Relaxed structures from a DFT study of Co substituting for Si at the coincidence interface of B20 CoSi(001) with TiN(001)

They can include metastable forms and reference structures, such as a clean host or a free molecule. Learned potentials proposed many of the starting structures, and made any amorphous part.

A periodic cell (Co49N36Si47Ti36, net moment 5.9 μB), relaxed in r2SCAN with the first 34 atoms held:
168
Lattice="8.7644 0 0 0 8.7644 0 0.3739 -0.2169 22.9423" pbc="T T T"
N 5.925 0.057 19.01
N 5.936 2.935 19.006
N 8.79 2.94 19.036
N 2.962 5.871 19.044
Ti 4.413 7.338 19.049
N 2.968 0.06 19.062
N 8.785 0.053 19.064
N 2.959 2.928 19.065
Ti 4.426 4.424 19.058
Ti 1.547 7.343 19.135
Ti 1.506 1.495 19.152
Ti 1.539 4.403 19.208
Ti 7.34 4.397 19.209
N 8.827 5.878 19.2
Ti 7.326 7.345 19.234
Ti 4.462 1.491 19.299
N 5.85 5.879 19.279
Ti 7.349 1.504 19.689
Co 0.425 5.918 21.166
Co 5.097 5.923 21.295
Si 8.553 8.206 21.546
Co 5.052 1.561 21.612
Si 8.507 3.62 21.563
Si 4.158 3.701 21.565
Si 4.182 8.142 21.558
Co 0.649 1.554 21.657
Si 2.824 1.479 22.137
Si 2.768 5.881 22.097
Si 7.205 1.49 22.332
Co 1.906 3.776 22.336
Si 7.161 5.866 22.259
Co 1.953 8.06 22.337
Co 6.333 3.729 22.407
Co 6.362 8.09 22.392
Co 3.719 3.008 0.735
Si 0.223 5.247 0.716
Si 4.599 5.247 0.711
Co 3.738 7.35 0.676
Co 8.143 7.355 0.675
Si 0.266 0.836 0.779
Si 4.618 0.835 0.773
Co 8.124 3.027 0.781
Si 1.591 3.034 1.543
Si 1.605 7.402 1.528
Co 2.487 0.776 1.617
Co 6.876 0.783 1.627
Si 5.968 3.038 1.577
Co 2.471 5.181 1.587
Co 6.858 5.188 1.608
Si 5.99 7.414 1.556
Co 0.28 1.708 2.903
Co 4.663 1.702 2.902
Si 3.784 3.862 2.936
Co 0.277 6.099 2.881
Co 4.655 6.097 2.875
Si 3.797 8.228 2.946
Si 8.179 8.228 2.945
Si 8.175 3.869 2.955
Si 2.419 1.659 3.749
Si 2.422 6.051 3.738
Si 6.805 1.65 3.767
Co 1.554 3.911 3.803
Co 5.928 3.902 3.797
Si 6.796 6.048 3.753
Co 1.554 8.278 3.799
Co 5.942 8.27 3.826
Si 0.221 0.828 5.138
Si 4.613 0.823 5.132
Co 3.731 2.979 5.069
Co 8.108 2.983 5.08
Si 0.228 5.227 5.119
Si 4.618 5.23 5.124
Co 3.744 7.353 5.1
Co 8.117 7.354 5.091
Si 1.585 3.03 5.925
Si 5.973 3.03 5.923
Si 1.608 7.437 5.947
Co 2.464 0.798 5.987
Co 6.856 0.763 6.029
Co 2.481 5.184 5.985
Co 6.833 5.178 5.973
Si 6.016 7.385 6.025
Co 4.672 1.715 7.248
Co 0.348 6.111 7.24
Co 0.265 1.724 7.261
Si 3.763 3.856 7.297
Si 8.135 3.923 7.323
Co 4.674 6.098 7.301
Si 3.782 8.253 7.35
Si 8.109 8.136 7.426
Si 2.405 1.645 8.112
Si 6.807 1.662 8.143
Co 1.527 3.907 8.114
Co 5.868 3.884 8.106
Si 2.423 6.058 8.157
Co 1.528 8.277 8.182
Co 5.891 8.372 8.235
Co 6.892 6.028 8.392
Co 3.728 2.95 9.388
Co 8.127 2.981 9.391
Co 3.788 7.349 9.446
Si 0.262 0.877 9.601
Si 0.201 5.207 9.561
Si 4.715 5.228 9.688
Co 8.279 7.432 9.688
Si 4.633 0.809 9.755
Si 5.879 2.949 10.136
Si 1.542 2.973 10.189
Co 2.449 0.772 10.285
Co 2.46 5.157 10.257
Si 6.058 7.335 10.301
Co 6.881 0.906 10.516
Si 1.703 7.362 10.46
Co 6.938 4.908 10.678
Ti 8.851 5.905 12.224
Ti 8.834 0.022 12.259
Ti 2.951 2.948 12.287
N 7.352 1.453 12.534
N 7.361 4.471 12.621
Ti 2.99 5.856 12.629
Ti 5.887 -0.023 12.667
Ti 2.993 0.057 12.653
Ti 5.869 2.958 12.71
Ti 8.825 2.966 12.651
Ti 5.88 5.93 12.684
N 1.516 7.335 12.69
N 1.477 1.504 12.79
N 4.425 1.51 12.758
N 1.471 4.44 12.794
N 4.413 4.408 12.777
N 4.39 7.341 12.779
N 7.443 7.331 12.837
N 2.959 0.039 14.798
N 5.904 0.038 14.792
N 8.823 0.037 14.825
Ti 1.5 1.504 14.786
Ti 4.411 1.512 14.807
Ti 7.376 1.47 14.755
N 2.955 2.955 14.832
N 5.903 2.956 14.789
N 8.802 2.958 14.779
Ti 1.498 4.41 14.786
Ti 4.407 4.403 14.846
Ti 7.372 4.445 14.799
N 2.957 5.879 14.807
N 5.9 5.877 14.829
Ti 7.39 7.337 14.816
N 8.82 5.873 14.9
Ti 1.488 7.342 14.855
Ti 4.44 7.343 14.855
N 7.36 1.497 16.898
Ti 2.977 0.047 16.97
Ti 8.781 0.044 17.031
Ti 5.917 0.066 16.978
N 1.498 1.493 16.999
N 4.437 1.5 16.991
Ti 5.909 2.928 16.958
Ti 8.789 2.947 16.986
Ti 2.977 2.954 17.014
N 1.499 4.413 17.047
N 4.436 4.41 16.985
N 7.354 4.42 17.01
Ti 2.95 5.865 16.965
Ti 5.901 5.878 16.99
N 1.498 7.345 17.029
N 4.435 7.342 16.983
Ti 8.815 5.876 17.068
N 7.357 7.334 17.05

A periodic cell (Co49N36Si47Ti36, net moment 7.7 μB), relaxed in r2SCAN with the first 34 atoms held:
168
Lattice="8.7644 0 0 0 8.7644 0 0.3739 -0.2169 22.9423" pbc="T T T"
N 5.925 0.057 19.01
N 5.936 2.935 19.006
N 8.79 2.94 19.036
N 2.962 5.871 19.044
Ti 4.413 7.338 19.049
N 2.968 0.06 19.062
N 8.785 0.053 19.064
N 2.959 2.928 19.065
Ti 4.426 4.424 19.058
Ti 1.547 7.343 19.135
Ti 1.506 1.495 19.152
Ti 1.539 4.403 19.208
Ti 7.34 4.397 19.209
N 8.827 5.878 19.2
Ti 7.326 7.345 19.234
Ti 4.462 1.491 19.299
N 5.85 5.879 19.279
Ti 7.349 1.504 19.689
Co 0.425 5.918 21.166
Co 5.097 5.923 21.295
Si 8.553 8.206 21.546
Co 5.052 1.561 21.612
Si 8.507 3.62 21.563
Si 4.158 3.701 21.565
Si 4.182 8.142 21.558
Co 0.649 1.554 21.657
Si 2.824 1.479 22.137
Si 2.768 5.881 22.097
Si 7.205 1.49 22.332
Co 1.906 3.776 22.336
Si 7.161 5.866 22.259
Co 1.953 8.06 22.337
Co 6.333 3.729 22.407
Co 6.362 8.09 22.392
Co 3.695 3.015 0.743
Si 0.205 5.25 0.725
Si 4.58 5.249 0.719
Co 3.716 7.357 0.686
Co 8.124 7.36 0.688
Si 0.245 0.84 0.786
Si 4.597 0.839 0.779
Co 8.104 3.033 0.79
Si 1.579 7.41 1.541
Co 2.459 0.787 1.627
Co 6.85 0.795 1.636
Si 1.566 3.044 1.558
Si 5.939 3.049 1.589
Co 2.445 5.191 1.599
Co 6.831 5.197 1.618
Si 5.962 7.421 1.563
Co 0.24 1.725 2.917
Co 4.614 1.722 2.911
Co 0.233 6.114 2.899
Co 4.612 6.11 2.89
Si 3.739 3.874 2.958
Si 8.132 3.882 2.974
Si 3.748 8.242 2.961
Si 8.138 8.241 2.962
Si 2.375 1.674 3.775
Si 6.752 1.677 3.777
Co 1.506 3.927 3.829
Co 5.874 3.926 3.826
Si 2.375 6.065 3.76
Si 6.75 6.064 3.771
Co 1.508 8.296 3.824
Co 5.885 8.296 3.822
Si 0.166 0.852 5.147
Co 3.677 3 5.11
Co 8.052 3.007 5.1
Co 3.68 7.386 5.12
Co 8.064 7.383 5.113
Si 4.542 0.854 5.161
Si 4.546 5.247 5.154
Si 0.171 5.251 5.151
Co 2.397 0.82 6.042
Co 6.776 0.796 6.015
Si 5.902 3.05 5.964
Si 1.533 3.051 5.957
Co 2.408 5.218 6.018
Co 6.772 5.212 6.025
Si 1.538 7.443 5.983
Si 5.914 7.435 5.973
Co 0.196 1.728 7.277
Co 4.577 1.735 7.309
Si 8.091 3.886 7.308
Co 0.209 6.129 7.319
Co 4.605 6.141 7.318
Si 3.692 3.877 7.364
Si 3.711 8.281 7.39
Si 8.096 8.251 7.377
Si 6.694 1.65 8.135
Co 1.471 3.927 8.12
Si 2.286 1.705 8.236
Co 5.818 3.984 8.184
Si 2.344 6.056 8.192
Si 6.747 6.066 8.209
Co 1.466 8.305 8.235
Co 5.854 8.298 8.269
Co 7.945 2.981 9.363
Co 3.61 2.976 9.529
Co 3.669 7.378 9.501
Si 8.891 0.901 9.579
Si 0.159 5.142 9.57
Co 8.093 7.36 9.564
Si 4.529 5.235 9.749
Si 4.493 0.817 9.773
Si 5.767 2.953 10.17
Co 1.302 2.929 10.325
Co 2.328 5.14 10.348
Si 1.554 7.343 10.424
Si 5.92 7.364 10.378
Co 2.255 0.774 10.475
Co 6.776 0.855 10.484
Co 6.798 5.051 10.473
Ti 3.088 2.965 12.208
Ti 8.853 5.876 12.18
Ti 8.834 -0.013 12.339
N 7.383 1.442 12.535
N 1.59 1.492 12.508
N 7.397 4.451 12.577
Ti 3.053 0.015 12.698
Ti 5.913 -0.025 12.706
Ti 5.937 2.944 12.715
Ti 8.841 2.959 12.652
N 1.544 4.407 12.661
Ti 3.027 5.863 12.662
Ti 5.926 5.907 12.716
N 1.53 7.303 12.734
N 4.465 1.501 12.761
N 4.459 4.402 12.785
N 4.434 7.318 12.764
N 7.46 7.303 12.823
Ti 7.41 1.466 14.748
N 2.985 0.03 14.79
N 5.933 0.028 14.805
N 8.856 0.035 14.766
Ti 1.536 1.503 14.769
Ti 4.438 1.509 14.809
N 2.982 2.946 14.818
N 5.932 2.949 14.799
N 8.843 2.943 14.756
Ti 1.528 4.395 14.756
Ti 4.433 4.39 14.849
Ti 7.412 4.425 14.805
N 2.983 5.865 14.798
N 5.93 5.864 14.838
Ti 1.506 7.324 14.838
Ti 7.419 7.324 14.825
N 8.849 5.859 14.893
Ti 4.467 7.333 14.857
N 7.38 1.49 16.892
Ti 2.989 0.041 16.953
Ti 8.797 0.036 17.021
Ti 5.932 0.063 16.974
N 1.514 1.488 16.956
N 4.449 1.496 16.99
Ti 2.991 2.948 17.002
Ti 5.926 2.923 16.963
Ti 8.807 2.941 16.958
N 1.513 4.406 17.023
N 4.449 4.404 16.984
N 7.37 4.414 17.012
Ti 2.96 5.861 16.96
Ti 5.915 5.871 16.983
N 1.51 7.342 17.022
N 4.449 7.335 16.982
N 7.372 7.329 17.045
Ti 8.828 5.869 17.064

A periodic cell (Co49N36Si47Ti36, net moment 7.9 μB), relaxed in r2SCAN with the first 34 atoms held:
168
Lattice="8.7644 0 0 0 8.7644 0 0.3739 -0.2169 22.9423" pbc="T T T"
N 5.925 0.057 19.01
N 5.936 2.935 19.006
N 8.79 2.94 19.036
N 2.962 5.871 19.044
Ti 4.413 7.338 19.049
N 2.968 0.06 19.062
N 8.785 0.053 19.064
N 2.959 2.928 19.065
Ti 4.426 4.424 19.058
Ti 1.547 7.343 19.135
Ti 1.506 1.495 19.152
Ti 1.539 4.403 19.208
Ti 7.34 4.397 19.209
N 8.827 5.878 19.2
Ti 7.326 7.345 19.234
Ti 4.462 1.491 19.299
N 5.85 5.879 19.279
Ti 7.349 1.504 19.689
Co 0.425 5.918 21.166
Co 5.097 5.923 21.295
Si 8.553 8.206 21.546
Co 5.052 1.561 21.612
Si 8.507 3.62 21.563
Si 4.158 3.701 21.565
Si 4.182 8.142 21.558
Co 0.649 1.554 21.657
Si 2.824 1.479 22.137
Si 2.768 5.881 22.097
Si 7.205 1.49 22.332
Co 1.906 3.776 22.336
Si 7.161 5.866 22.259
Co 1.953 8.06 22.337
Co 6.333 3.729 22.407
Co 6.362 8.09 22.392
Co 3.718 3.007 0.738
Si 0.223 5.244 0.722
Si 4.596 5.243 0.717
Co 3.736 7.348 0.678
Co 8.143 7.351 0.678
Si 0.264 0.834 0.78
Si 4.617 0.834 0.775
Co 8.123 3.026 0.784
Si 1.59 3.033 1.548
Si 1.603 7.396 1.532
Co 2.485 0.774 1.619
Co 6.876 0.782 1.629
Si 5.966 3.038 1.583
Co 2.47 5.177 1.593
Co 6.856 5.185 1.613
Si 5.987 7.41 1.556
Co 0.28 1.705 2.906
Co 4.657 1.702 2.904
Si 3.78 3.857 2.949
Co 0.273 6.093 2.892
Co 4.653 6.091 2.884
Si 3.788 8.223 2.947
Si 8.176 8.221 2.947
Si 8.173 3.866 2.964
Si 2.42 1.654 3.758
Si 6.8 1.654 3.768
Co 1.55 3.905 3.815
Co 5.923 3.901 3.813
Si 2.418 6.038 3.752
Si 6.794 6.04 3.764
Co 1.55 8.265 3.806
Co 5.933 8.271 3.809
Si 0.219 0.819 5.127
Si 4.607 0.826 5.137
Co 3.736 2.975 5.091
Co 8.114 2.978 5.084
Si 0.23 5.222 5.149
Si 4.606 5.217 5.142
Co 8.12 7.349 5.094
Co 3.739 7.353 5.094
Si 1.598 3.019 5.937
Si 5.974 3.021 5.943
Co 2.46 0.773 5.982
Co 6.844 0.759 6.011
Co 2.473 5.17 6.008
Co 6.838 5.184 6.014
Si 1.597 7.39 5.962
Si 5.98 7.402 5.96
Co 0.281 1.686 7.252
Co 4.672 1.697 7.271
Si 8.163 3.846 7.302
Co 0.268 6.082 7.312
Co 4.685 6.102 7.292
Si 3.785 8.234 7.349
Si 3.793 3.875 7.369
Si 8.161 8.199 7.359
Si 2.417 1.613 8.104
Si 6.793 1.629 8.138
Co 1.523 3.874 8.139
Co 5.952 3.904 8.132
Si 2.448 6.006 8.191
Co 1.534 8.246 8.172
Si 6.77 6.005 8.25
Co 5.924 8.274 8.254
Co 3.679 2.905 9.42
Co 8.113 2.926 9.385
Co 3.727 7.384 9.481
Si 0.224 0.802 9.581
Si 0.224 5.164 9.555
Co 8.14 7.332 9.56
Si 4.608 0.8 9.746
Co 4.695 5.264 9.902
Si 5.833 2.962 10.128
Si 1.499 2.877 10.177
Co 2.406 0.735 10.284
Co 2.346 5.11 10.318
Si 1.614 7.349 10.419
Si 5.989 7.305 10.362
Co 6.851 0.843 10.469
Co 7.022 4.894 10.62
Ti 8.844 5.91 12.226
Ti 8.834 0.028 12.251
Ti 2.966 2.94 12.259
N 7.355 1.456 12.524
Ti 2.99 0.056 12.643
Ti 8.825 2.973 12.645
N 7.36 4.475 12.601
Ti 3 5.872 12.626
Ti 5.888 -0.008 12.694
Ti 5.877 2.957 12.714
N 1.487 4.443 12.735
Ti 5.874 5.924 12.658
N 1.512 7.34 12.708
N 1.48 1.505 12.785
N 4.426 1.51 12.75
N 4.42 4.407 12.765
N 7.439 7.337 12.826
N 4.394 7.354 12.789
N 2.96 0.042 14.796
N 5.906 0.042 14.798
N 8.823 0.041 14.824
Ti 1.501 1.508 14.782
Ti 4.408 1.518 14.809
Ti 7.382 1.476 14.756
N 2.957 2.96 14.831
N 5.906 2.959 14.788
N 8.806 2.964 14.773
Ti 1.504 4.413 14.768
Ti 4.411 4.407 14.839
Ti 7.372 4.449 14.792
N 2.959 5.881 14.8
N 5.901 5.88 14.826
Ti 1.487 7.345 14.845
Ti 7.389 7.338 14.81
N 8.823 5.874 14.887
Ti 4.44 7.344 14.852
N 7.362 1.499 16.898
Ti 2.977 0.048 16.97
Ti 8.782 0.045 17.031
Ti 5.919 0.068 16.974
N 1.499 1.495 16.997
N 4.437 1.501 16.99
Ti 5.911 2.931 16.955
Ti 8.791 2.95 16.978
Ti 2.978 2.956 17.011
N 1.5 4.415 17.037
N 4.436 4.411 16.982
N 7.355 4.421 17.006
Ti 2.951 5.866 16.961
Ti 5.901 5.878 16.993
N 1.498 7.346 17.026
N 4.436 7.343 16.982
N 7.358 7.335 17.047
Ti 8.816 5.878 17.064

A periodic cell (Co49N36Si47Ti36, net moment 2.7 μB), relaxed in r2SCAN with the first 34 atoms held:
168
Lattice="8.7644 0 0 0 8.7644 0 0.3739 -0.2169 22.9423" pbc="T T T"
N 5.925 0.057 19.01
N 5.936 2.935 19.006
N 8.79 2.94 19.036
N 2.962 5.871 19.044
Ti 4.413 7.338 19.049
N 2.968 0.06 19.062
N 8.785 0.053 19.064
N 2.959 2.928 19.065
Ti 4.426 4.424 19.058
Ti 1.547 7.343 19.135
Ti 1.506 1.495 19.152
Ti 1.539 4.403 19.208
Ti 7.34 4.397 19.209
N 8.827 5.878 19.2
Ti 7.326 7.345 19.234
Ti 4.462 1.491 19.299
N 5.85 5.879 19.279
Ti 7.349 1.504 19.689
Co 0.425 5.918 21.166
Co 5.097 5.923 21.295
Si 8.553 8.206 21.546
Co 5.052 1.561 21.612
Si 8.507 3.62 21.563
Si 4.158 3.701 21.565
Si 4.182 8.142 21.558
Co 0.649 1.554 21.657
Si 2.824 1.479 22.137
Si 2.768 5.881 22.097
Si 7.205 1.49 22.332
Co 1.906 3.776 22.336
Si 7.161 5.866 22.259
Co 1.953 8.06 22.337
Co 6.333 3.729 22.407
Co 6.362 8.09 22.392
Co 3.716 3.009 0.736
Si 0.222 5.245 0.72
Si 4.596 5.244 0.714
Co 3.736 7.348 0.675
Co 8.142 7.352 0.675
Si 0.265 0.835 0.776
Si 4.617 0.835 0.772
Co 8.123 3.028 0.782
Si 1.589 3.035 1.548
Si 1.604 7.396 1.528
Co 2.485 0.777 1.613
Co 6.876 0.785 1.624
Si 5.965 3.042 1.579
Co 2.468 5.176 1.592
Co 6.856 5.186 1.609
Si 5.986 7.41 1.552
Co 0.276 1.709 2.899
Co 4.658 1.707 2.895
Si 3.778 3.86 2.946
Co 0.274 6.094 2.888
Co 4.65 6.093 2.879
Si 3.788 8.227 2.94
Si 8.175 8.223 2.937
Si 8.176 3.869 2.963
Si 2.416 1.659 3.745
Si 2.42 6.037 3.749
Si 6.799 1.663 3.759
Co 1.551 3.899 3.826
Co 5.922 3.91 3.807
Si 6.79 6.045 3.754
Co 1.549 8.263 3.79
Co 5.934 8.279 3.798
Si 0.216 0.824 5.109
Si 4.61 0.83 5.128
Co 3.74 2.967 5.082
Co 8.108 2.982 5.09
Si 0.227 5.219 5.139
Si 4.602 5.227 5.141
Co 3.732 7.367 5.091
Co 8.11 7.352 5.08
Co 2.437 0.761 5.939
Si 5.975 3.048 5.939
Si 1.59 7.392 5.939
Si 5.966 7.421 5.948
Co 6.851 0.767 5.993
Si 1.622 2.998 5.977
Co 2.479 5.18 6
Co 6.825 5.198 6.009
Co 0.242 1.683 7.234
Co 4.732 1.726 7.251
Si 8.153 3.87 7.297
Co 0.253 6.095 7.28
Co 4.671 6.136 7.293
Si 8.165 8.216 7.344
Si 3.745 3.817 7.352
Si 3.751 8.32 7.387
Si 6.815 1.647 8.134
Co 2.468 1.702 8.132
Co 1.511 3.958 8.128
Co 5.907 3.976 8.169
Si 2.411 6.061 8.154
Si 6.812 6.058 8.198
Co 1.526 8.232 8.156
Co 5.938 8.287 8.236
Co 8.115 2.976 9.378
Si 0.263 0.848 9.547
Co 3.767 3.036 9.518
Co 3.772 7.352 9.458
Si 0.228 5.184 9.575
Co 8.153 7.361 9.557
Si 4.599 0.83 9.672
Si 4.636 5.238 9.754
Si 1.54 2.925 10.145
Si 5.915 2.953 10.15
Co 2.427 0.717 10.29
Co 2.414 5.157 10.304
Si 1.638 7.34 10.403
Si 6.004 7.375 10.373
Co 6.885 0.858 10.456
Co 6.896 5.03 10.508
Ti 8.839 0.02 12.235
Ti 8.848 5.899 12.187
Ti 2.963 2.958 12.3
N 7.36 1.45 12.535
Ti 2.986 0.051 12.649
N 7.367 4.478 12.585
Ti 2.994 5.87 12.648
Ti 5.889 -0.008 12.686
N 4.426 1.508 12.745
Ti 5.874 2.965 12.713
Ti 8.82 2.966 12.666
Ti 5.897 5.925 12.688
N 1.505 7.333 12.72
N 1.48 1.498 12.781
N 1.476 4.44 12.765
N 4.425 4.414 12.778
N 4.391 7.341 12.777
N 7.45 7.332 12.831
N 2.961 0.038 14.8
N 5.906 0.038 14.796
N 8.823 0.039 14.832
Ti 1.5 1.503 14.784
Ti 4.409 1.513 14.807
Ti 7.378 1.472 14.758
N 2.957 2.957 14.824
N 5.906 2.957 14.79
N 8.805 2.959 14.78
Ti 1.498 4.41 14.78
Ti 4.411 4.404 14.848
Ti 7.374 4.445 14.81
N 2.959 5.878 14.806
N 5.903 5.879 14.829
Ti 4.443 7.345 14.848
Ti 7.396 7.337 14.813
N 8.822 5.873 14.909
Ti 1.487 7.341 14.853
N 7.361 1.497 16.901
Ti 2.977 0.047 16.969
Ti 8.782 0.044 17.033
Ti 5.918 0.067 16.976
N 1.5 1.493 16.999
N 4.437 1.5 16.99
Ti 5.91 2.929 16.957
Ti 8.79 2.946 16.978
Ti 2.979 2.953 17.01
N 1.5 4.413 17.043
N 4.436 4.41 16.984
N 7.354 4.42 17.014
Ti 2.95 5.866 16.964
Ti 5.901 5.877 16.985
N 1.499 7.346 17.03
N 4.436 7.341 16.982
N 7.358 7.334 17.05
Ti 8.815 5.876 17.069

A periodic cell (Co48N36Si48Ti36), relaxed in r2SCAN with the first 34 atoms held:
168
Lattice="8.7644 0 0 0 8.7644 0 0.3739 -0.2169 22.9423" pbc="T T T"
N 5.925 0.057 19.01
N 5.936 2.935 19.006
N 8.79 2.94 19.036
N 2.962 5.871 19.044
Ti 4.413 7.338 19.049
N 2.968 0.06 19.062
N 8.785 0.053 19.064
N 2.959 2.928 19.065
Ti 4.426 4.424 19.058
Ti 1.547 7.343 19.135
Ti 1.506 1.495 19.152
Ti 1.539 4.403 19.208
Ti 7.34 4.397 19.209
N 8.827 5.878 19.2
Ti 7.326 7.345 19.234
Ti 4.462 1.491 19.299
N 5.85 5.879 19.279
Ti 7.349 1.504 19.689
Co 0.425 5.918 21.166
Co 5.097 5.923 21.295
Si 8.553 8.206 21.546
Co 5.052 1.561 21.612
Si 8.507 3.62 21.563
Si 4.158 3.701 21.565
Si 4.182 8.142 21.558
Co 0.649 1.554 21.657
Si 2.824 1.479 22.137
Si 2.768 5.881 22.097
Si 7.205 1.49 22.332
Co 1.906 3.776 22.336
Si 7.161 5.866 22.259
Co 1.953 8.06 22.337
Co 6.333 3.729 22.407
Co 6.362 8.09 22.392
Co 3.729 3.01 0.735
Si 0.23 5.249 0.723
Si 4.605 5.25 0.71
Co 3.75 7.35 0.677
Co 8.152 7.353 0.676
Si 0.273 0.839 0.783
Si 4.624 0.838 0.779
Co 8.138 3.029 0.782
Si 1.601 3.04 1.543
Si 1.618 7.406 1.527
Co 2.49 0.793 1.621
Co 6.88 0.795 1.629
Si 5.978 3.049 1.576
Co 2.478 5.187 1.593
Co 6.863 5.197 1.616
Si 5.999 7.418 1.552
Co 0.291 1.717 2.908
Co 4.672 1.717 2.904
Si 3.794 3.872 2.942
Co 0.288 6.108 2.889
Co 4.665 6.103 2.88
Si 3.8 8.237 2.937
Si 8.188 8.237 2.94
Si 8.185 3.878 2.958
Si 2.432 6.057 3.744
Si 2.434 1.671 3.753
Si 6.813 1.67 3.765
Co 1.561 3.918 3.806
Co 5.936 3.92 3.811
Si 6.808 6.059 3.756
Co 1.563 8.287 3.799
Co 5.944 8.29 3.805
Si 0.235 0.84 5.13
Si 4.625 0.848 5.138
Co 3.755 2.995 5.084
Co 8.128 2.993 5.083
Si 0.241 5.242 5.133
Si 4.624 5.242 5.138
Co 3.758 7.377 5.089
Co 8.131 7.375 5.088
Si 1.61 3.035 5.928
Si 5.99 3.046 5.946
Si 1.613 7.422 5.949
Co 2.482 0.796 5.981
Co 6.859 0.789 6.008
Co 2.479 5.198 5.983
Co 6.861 5.205 6.001
Si 5.992 7.427 5.963
Co 0.292 1.706 7.256
Co 4.692 1.72 7.277
Si 3.799 3.885 7.319
Si 8.18 3.871 7.299
Co 0.283 6.108 7.285
Co 4.692 6.112 7.294
Si 8.182 8.233 7.365
Si 3.812 8.259 7.358
Si 2.433 1.644 8.106
Si 6.817 1.648 8.148
Co 1.554 3.905 8.111
Si 2.434 6.06 8.143
Co 5.943 3.958 8.152
Si 6.832 6.065 8.198
Co 1.557 8.272 8.168
Co 5.963 8.299 8.234
Co 3.716 2.96 9.41
Co 8.131 2.976 9.384
Co 3.775 7.363 9.46
Si 0.241 0.835 9.594
Si 0.244 5.187 9.55
Co 8.183 7.353 9.566
Si 4.63 0.809 9.713
Si 4.633 5.229 9.696
Si 5.874 2.965 10.127
Si 1.53 2.948 10.175
Co 2.43 0.759 10.283
Co 2.431 5.152 10.273
Si 1.648 7.356 10.387
Si 6.033 7.371 10.362
Co 6.88 0.923 10.523
Co 6.892 5.036 10.471
Ti 8.84 5.887 12.166
Ti 8.835 0.012 12.258
Ti 2.962 2.941 12.277
N 7.348 1.442 12.519
Ti 2.986 0.045 12.647
N 7.361 4.465 12.56
Ti 2.985 5.858 12.627
Ti 5.879 -0.025 12.674
N 4.425 1.501 12.748
Ti 5.884 2.948 12.701
Ti 8.82 2.966 12.656
Ti 5.893 5.918 12.663
N 1.505 7.322 12.695
N 1.476 1.498 12.776
N 1.467 4.437 12.776
N 4.418 4.405 12.764
N 4.383 7.33 12.776
N 7.446 7.318 12.825
Ti 7.377 1.465 14.749
N 2.958 0.034 14.791
N 5.904 0.031 14.791
N 8.821 0.033 14.818
Ti 1.499 1.5 14.777
Ti 4.409 1.508 14.801
N 2.955 2.951 14.825
N 5.901 2.952 14.783
N 8.803 2.953 14.777
Ti 1.495 4.405 14.775
Ti 4.408 4.399 14.835
Ti 7.37 4.44 14.816
N 2.956 5.873 14.802
N 5.901 5.872 14.819
Ti 4.441 7.336 14.845
Ti 7.391 7.328 14.804
N 8.819 5.868 14.908
Ti 1.484 7.335 14.85
N 7.359 1.494 16.89
Ti 2.977 0.044 16.968
Ti 8.782 0.039 17.03
Ti 5.917 0.064 16.975
N 1.498 1.49 16.996
N 4.436 1.497 16.988
Ti 5.908 2.926 16.955
Ti 8.789 2.944 16.978
Ti 2.977 2.952 17.011
N 1.499 4.41 17.043
N 4.435 4.407 16.98
N 7.353 4.416 17.011
Ti 2.949 5.864 16.964
Ti 5.9 5.874 16.979
N 1.498 7.343 17.027
N 4.435 7.338 16.981
N 7.356 7.332 17.046
Ti 8.813 5.873 17.066
